Relaxed structures from a DFT study of these cases:
- the Mo-S pair (Mo on Cu's site and S on Cu's site) in Cu (Fm-3m); 108-site supercell
- Mo on Cu's site in Cu (Fm-3m); 108-site supercell
- S on Cu's site in Cu (Fm-3m); 108-site supercell

They can include metastable forms, forms that only their symmetry keeps from distorting, and reference structures, such as a clean host or a free molecule. Many lattices were held, and may come from another functional. Learned potentials proposed many of the starting structures, and made any amorphous part.

A supercell with Mo in place of Cu and S in place of Cu (106 Cu, 1 Mo and 1 S atoms), relaxed in r2SCAN:
108
Lattice="0 0 10.7158 10.7158 0 0 0 10.7158 0" pbc="T T T"
Cu 3.578 0.005 0
Cu 10.702 0.012 0
Cu 1.789 1.784 0
Cu 5.345 1.799 0
Cu 8.959 1.827 0
Cu 0.02 3.58 0
Cu 3.564 3.579 0
Cu 7.139 3.564 0
Cu 1.796 5.348 0
Cu 8.927 5.334 0
Cu 5.359 5.354 0
Cu 0.041 7.107 0
Cu 3.564 7.123 0
Cu 7.126 7.153 0
Cu 1.807 8.934 0
Cu 5.313 8.903 0
S 8.854 8.95 0
Mo 7.205 10.659 0
Cu 1.779 0.002 1.785
Cu 5.338 0 1.811
Cu 0.016 1.803 1.803
Cu 3.566 1.791 1.79
Cu 7.144 1.807 1.812
Cu 1.793 3.574 1.789
Cu 5.352 3.577 1.79
Cu 8.936 3.581 1.801
Cu 3.569 5.35 1.789
Cu 0.008 5.354 1.789
Cu 7.141 5.363 1.785
Cu 1.79 7.136 1.789
Cu 5.339 7.128 1.803
Cu 8.938 7.117 1.813
Cu 0.027 8.922 1.813
Cu 3.562 8.924 1.801
Cu 8.975 0.054 1.911
Cu 7.091 8.885 1.91
Cu 0.028 0.005 3.602
Cu 3.556 0.007 3.579
Cu 7.134 0.011 3.593
Cu 1.795 1.796 3.577
Cu 5.345 1.799 3.58
Cu 8.937 1.823 3.609
Cu 0.014 3.581 3.577
Cu 3.568 3.575 3.574
Cu 7.138 3.588 3.579
Cu 5.347 5.348 3.577
Cu 8.937 5.35 3.578
Cu 1.79 5.354 3.574
Cu 0.01 7.135 3.572
Cu 3.563 7.13 3.577
Cu 7.139 7.116 3.602
Cu 1.795 8.923 3.579
Cu 5.322 8.923 3.608
Cu 8.945 8.917 3.62
Cu 1.798 0.006 5.358
Cu 5.339 0.012 5.358
Cu 8.934 0.013 5.358
Cu 0.018 1.802 5.358
Cu 3.567 1.798 5.358
Cu 7.132 1.805 5.358
Cu 1.794 3.578 5.358
Cu 5.346 3.577 5.358
Cu 8.937 3.593 5.358
Cu 3.566 5.35 5.358
Cu 7.139 5.346 5.358
Cu 0.012 5.355 5.358
Cu 1.789 7.132 5.358
Cu 5.342 7.127 5.358
Cu 8.941 7.119 5.358
Cu 0.026 8.919 5.358
Cu 3.553 8.923 5.358
Cu 7.132 8.927 5.358
Cu 0.028 0.005 7.114
Cu 3.556 0.007 7.137
Cu 7.134 0.011 7.123
Cu 1.795 1.796 7.139
Cu 5.345 1.799 7.136
Cu 8.937 1.823 7.107
Cu 0.014 3.581 7.139
Cu 3.568 3.575 7.142
Cu 7.138 3.588 7.137
Cu 5.347 5.348 7.139
Cu 8.937 5.35 7.138
Cu 1.79 5.354 7.142
Cu 0.01 7.135 7.144
Cu 3.563 7.13 7.139
Cu 7.139 7.116 7.114
Cu 1.795 8.923 7.136
Cu 5.322 8.923 7.108
Cu 8.945 8.917 7.096
Cu 8.975 0.054 8.805
Cu 7.091 8.885 8.805
Cu 1.779 0.002 8.931
Cu 5.338 0 8.905
Cu 0.016 1.803 8.913
Cu 3.566 1.791 8.926
Cu 7.144 1.807 8.904
Cu 1.793 3.574 8.927
Cu 5.352 3.577 8.926
Cu 8.936 3.581 8.915
Cu 3.569 5.35 8.927
Cu 0.008 5.354 8.927
Cu 7.141 5.363 8.93
Cu 1.79 7.136 8.926
Cu 5.339 7.128 8.912
Cu 8.938 7.117 8.903
Cu 0.027 8.922 8.903
Cu 3.562 8.924 8.915

A supercell with Mo in place of Cu and S in place of Cu (106 Cu, 1 Mo and 1 S atoms), relaxed in r2SCAN:
108
Lattice="0 0 10.7158 10.7158 0 0 0 10.7158 0" pbc="T T T"
S 3.286 0 0
Mo 7.205 0 0
Cu 10.663 0 0
Cu 1.738 1.831 0
Cu 5.378 1.831 0
Cu 8.969 1.844 0
Cu 0.009 3.604 0
Cu 3.569 3.601 0
Cu 7.16 3.59 0
Cu 1.786 5.358 0
Cu 5.368 5.358 0
Cu 8.936 5.358 0
Cu 0.009 7.112 0
Cu 3.569 7.115 0
Cu 7.16 7.126 0
Cu 1.738 8.885 0
Cu 5.378 8.885 0
Cu 8.969 8.872 0
Cu 1.738 0 1.831
Cu 5.378 0 1.831
Cu 8.969 0 1.844
Cu 3.568 1.808 1.808
Cu 7.155 1.825 1.825
Cu 10.712 1.808 1.808
Cu 1.783 3.584 1.798
Cu 5.352 3.582 1.794
Cu 8.934 3.594 1.805
Cu 0 5.358 1.801
Cu 3.57 5.358 1.797
Cu 7.14 5.358 1.794
Cu 1.783 7.132 1.798
Cu 5.352 7.134 1.794
Cu 8.934 7.121 1.805
Cu 3.568 8.908 1.808
Cu 7.155 8.891 1.825
Cu 10.712 8.907 1.808
Cu 0.009 0 3.604
Cu 3.569 0 3.601
Cu 7.16 0 3.59
Cu 1.783 1.798 3.584
Cu 5.352 1.794 3.582
Cu 8.934 1.805 3.594
Cu 0.001 3.585 3.585
Cu 3.569 3.578 3.578
Cu 7.138 3.59 3.59
Cu 1.789 5.358 3.58
Cu 5.352 5.358 3.578
Cu 8.927 5.358 3.586
Cu 0.001 7.131 3.585
Cu 3.569 7.138 3.578
Cu 7.138 7.126 3.59
Cu 1.783 8.918 3.584
Cu 5.352 8.922 3.582
Cu 8.934 8.91 3.594
Cu 1.786 0 5.358
Cu 5.368 0 5.358
Cu 8.936 0 5.358
Cu 0 1.801 5.358
Cu 3.57 1.797 5.358
Cu 7.14 1.794 5.358
Cu 1.789 3.58 5.358
Cu 5.352 3.578 5.358
Cu 8.927 3.586 5.358
Cu 0.004 5.358 5.358
Cu 3.572 5.358 5.358
Cu 7.135 5.358 5.358
Cu 1.789 7.136 5.358
Cu 5.352 7.138 5.358
Cu 8.927 7.13 5.358
Cu 0 8.915 5.358
Cu 3.57 8.919 5.358
Cu 7.14 8.922 5.358
Cu 0.009 0 7.112
Cu 3.569 0 7.115
Cu 7.16 0 7.126
Cu 1.783 1.798 7.132
Cu 5.352 1.794 7.134
Cu 8.934 1.805 7.121
Cu 0.001 3.585 7.131
Cu 3.569 3.578 7.138
Cu 7.138 3.59 7.126
Cu 1.789 5.358 7.136
Cu 5.352 5.358 7.138
Cu 8.927 5.358 7.13
Cu 0.001 7.131 7.131
Cu 3.569 7.138 7.138
Cu 7.138 7.126 7.126
Cu 1.783 8.918 7.132
Cu 5.352 8.922 7.134
Cu 8.934 8.91 7.121
Cu 1.738 0 8.885
Cu 5.378 0 8.885
Cu 8.969 0 8.872
Cu 3.568 1.808 8.908
Cu 7.155 1.825 8.891
Cu 10.712 1.808 8.907
Cu 1.783 3.584 8.918
Cu 5.352 3.582 8.922
Cu 8.934 3.594 8.91
Cu 0 5.358 8.915
Cu 3.57 5.358 8.919
Cu 7.14 5.358 8.922
Cu 1.783 7.132 8.918
Cu 5.352 7.134 8.922
Cu 8.934 7.121 8.91
Cu 3.568 8.908 8.908
Cu 7.155 8.891 8.891
Cu 10.712 8.907 8.907

A supercell with Mo in place of Cu and S in place of Cu (106 Cu, 1 Mo and 1 S atoms), relaxed in r2SCAN:
108
Lattice="0 0 10.7158 10.7158 0 0 0 10.7158 0" pbc="T T T"
Cu 1.798 1.789 0.012
Cu 5.314 1.818 0.014
Cu 8.958 1.814 0.021
Cu 0.017 3.589 0.009
Cu 3.561 3.593 0
Cu 7.139 3.582 0.004
Cu 1.79 5.362 0.001
Cu 5.353 5.365 0
Cu 8.932 5.37 0.012
Cu 0.021 7.133 0
Cu 3.557 7.129 0
Cu 7.138 7.144 0.002
Cu 1.793 8.925 0
Cu 5.32 8.892 -0.001
Cu 8.962 8.886 0.014
Cu 0.01 10.711 0.004
Cu 3.572 10.71 0.002
Mo 7.133 10.705 0.013
Cu 0.022 1.793 1.795
Cu 3.561 1.795 1.799
Cu 7.13 1.819 1.816
Cu 1.796 3.585 1.787
Cu 5.345 3.593 1.793
Cu 8.937 3.594 1.795
Cu 0.013 5.368 1.787
Cu 3.568 5.365 1.789
Cu 7.137 5.366 1.787
Cu 1.793 7.14 1.789
Cu 5.343 7.135 1.793
Cu 8.939 7.133 1.799
Cu 0.021 8.917 1.793
Cu 3.563 8.915 1.793
Cu 7.137 8.887 1.823
Cu 1.794 10.709 1.787
Cu 5.315 10.708 1.823
Cu 8.963 10.702 1.816
Cu 8.936 1.792 3.542
Cu 1.794 1.791 3.569
Cu 5.342 1.795 3.577
Cu 0.013 3.585 3.561
Cu 3.569 3.583 3.572
Cu 7.136 3.591 3.579
Cu 1.791 5.363 3.571
Cu 5.348 5.364 3.572
Cu 8.935 5.366 3.569
Cu 0.011 7.141 3.572
Cu 3.568 7.139 3.574
Cu 7.138 7.128 3.587
Cu 1.792 8.92 3.572
Cu 5.343 8.915 3.581
Cu 8.939 8.914 3.577
Cu 0.019 10.708 3.579
Cu 3.556 10.71 3.587
Cu 7.137 10.709 3.564
Cu 0.035 1.792 5.317
Cu 3.567 1.789 5.348
Cu 7.116 1.783 5.331
Cu 8.936 3.607 5.317
Cu 8.933 7.139 5.348
Cu 8.927 10.688 5.331
Cu 1.79 3.58 5.352
Cu 5.35 3.58 5.354
Cu 0.008 5.362 5.352
Cu 3.569 5.36 5.354
Cu 7.138 5.358 5.357
Cu 1.788 7.141 5.354
Cu 5.35 7.137 5.354
Cu 0.008 8.922 5.354
Cu 3.565 8.922 5.354
Cu 7.138 8.926 5.357
Cu 1.786 10.71 5.357
Cu 5.354 10.71 5.357
S 8.973 1.829 7.015
Cu 1.813 1.791 7.14
Cu 5.324 1.795 7.138
Cu 0.023 3.595 7.143
Cu 3.567 3.586 7.14
Cu 7.125 3.602 7.135
Cu 1.789 5.361 7.138
Cu 5.347 5.362 7.14
Cu 8.935 5.385 7.14
Cu 0.014 7.139 7.14
Cu 3.564 7.136 7.139
Cu 7.133 7.129 7.13
Cu 1.79 8.919 7.14
Cu 5.339 8.91 7.131
Cu 8.938 8.896 7.138
Cu 0.03 10.697 7.135
Cu 3.557 10.705 7.13
Cu 7.119 10.691 7.155
Cu 5.321 0 8.9
Cu 3.561 1.796 8.932
Cu 7.126 1.821 8.927
Cu 1.789 3.581 8.93
Cu 5.349 3.585 8.926
Cu 0.009 5.361 8.93
Cu 3.567 5.362 8.927
Cu 7.142 5.362 8.931
Cu 1.79 7.139 8.927
Cu 5.346 7.134 8.923
Cu 8.94 7.133 8.932
Cu 0.013 8.921 8.926
Cu 3.562 8.917 8.923
Cu 7.144 8.893 8.9
Cu 1.79 10.714 8.931
Cu 8.965 10.698 8.927
Cu 0.038 1.795 8.956
Cu 8.938 3.61 8.956

A supercell with Mo in place of Cu and S in place of Cu (106 Cu, 1 Mo and 1 S atoms), relaxed in r2SCAN:
108
Lattice="0 0 10.7158 10.7158 0 0 0 10.7158 0" pbc="T T T"
Cu 0.004 0.024 0
Cu 3.575 0.008 0
Mo 7.142 0.002 0
Cu 1.797 1.788 0
Cu 5.319 1.824 0
Cu 8.953 1.818 0
Cu 0.017 3.559 0
Cu 3.559 3.586 0
Cu 7.137 3.567 0
Cu 1.799 5.347 0
Cu 5.357 5.346 0
Cu 8.909 5.332 0
Cu 3.582 7.128 0
Cu 7.116 7.142 0
S 10.664 7.136 0
Cu 1.81 8.948 0
Cu 5.325 8.909 0
Cu 8.953 8.908 0
Cu 1.79 0.004 1.791
Cu 5.323 0.006 1.821
Cu 8.961 0.002 1.824
Cu 0.011 1.796 1.807
Cu 3.563 1.795 1.799
Cu 7.139 1.818 1.821
Cu 1.789 3.575 1.794
Cu 5.348 3.579 1.798
Cu 8.933 3.578 1.799
Cu 0.006 5.33 1.823
Cu 3.569 5.355 1.793
Cu 7.139 5.353 1.792
Cu 1.815 7.14 1.821
Cu 5.348 7.133 1.807
Cu 8.908 7.131 1.833
Cu 3.565 8.927 1.799
Cu 7.138 8.899 1.824
Cu 0.017 8.952 1.832
Cu 0.015 0.011 3.597
Cu 3.563 0.005 3.589
Cu 7.139 0.004 3.576
Cu 1.794 1.791 3.58
Cu 5.349 1.794 3.587
Cu 8.931 1.794 3.588
Cu 0.005 3.567 3.585
Cu 3.572 3.572 3.58
Cu 7.138 3.58 3.589
Cu 1.792 5.352 3.581
Cu 5.352 5.351 3.58
Cu 8.928 5.35 3.585
Cu 0.007 7.139 3.605
Cu 3.578 7.139 3.585
Cu 7.134 7.129 3.596
Cu 1.794 8.931 3.585
Cu 5.348 8.929 3.587
Cu 8.935 8.925 3.593
Cu 1.794 0.008 5.358
Cu 5.356 0.006 5.358
Cu 8.925 0.006 5.358
Cu 0.006 1.792 5.358
Cu 3.574 1.792 5.358
Cu 7.137 1.787 5.358
Cu 1.793 3.569 5.358
Cu 5.352 3.57 5.358
Cu 8.93 3.572 5.358
Cu 0.006 5.343 5.358
Cu 3.575 5.351 5.358
Cu 7.135 5.35 5.358
Cu 1.801 7.139 5.358
Cu 5.353 7.139 5.358
Cu 8.923 7.136 5.358
Cu 0.008 8.938 5.358
Cu 3.572 8.93 5.358
Cu 7.137 8.935 5.358
Cu 0.015 0.011 7.119
Cu 3.563 0.005 7.127
Cu 7.139 0.004 7.139
Cu 1.794 1.791 7.136
Cu 5.349 1.794 7.129
Cu 8.931 1.794 7.128
Cu 0.005 3.567 7.131
Cu 3.572 3.572 7.136
Cu 7.138 3.58 7.127
Cu 1.792 5.352 7.135
Cu 5.352 5.351 7.136
Cu 8.928 5.35 7.131
Cu 0.007 7.139 7.111
Cu 3.578 7.139 7.131
Cu 7.134 7.129 7.12
Cu 1.794 8.931 7.131
Cu 5.348 8.929 7.129
Cu 8.935 8.925 7.123
Cu 1.79 0.004 8.925
Cu 5.323 0.006 8.894
Cu 8.961 0.002 8.892
Cu 0.011 1.796 8.909
Cu 3.563 1.795 8.917
Cu 7.139 1.818 8.895
Cu 1.789 3.575 8.922
Cu 5.348 3.579 8.917
Cu 8.933 3.578 8.916
Cu 0.006 5.33 8.893
Cu 3.569 5.355 8.922
Cu 7.139 5.353 8.924
Cu 1.815 7.14 8.894
Cu 5.348 7.133 8.909
Cu 8.908 7.131 8.883
Cu 3.565 8.927 8.917
Cu 7.138 8.899 8.892
Cu 0.017 8.952 8.884
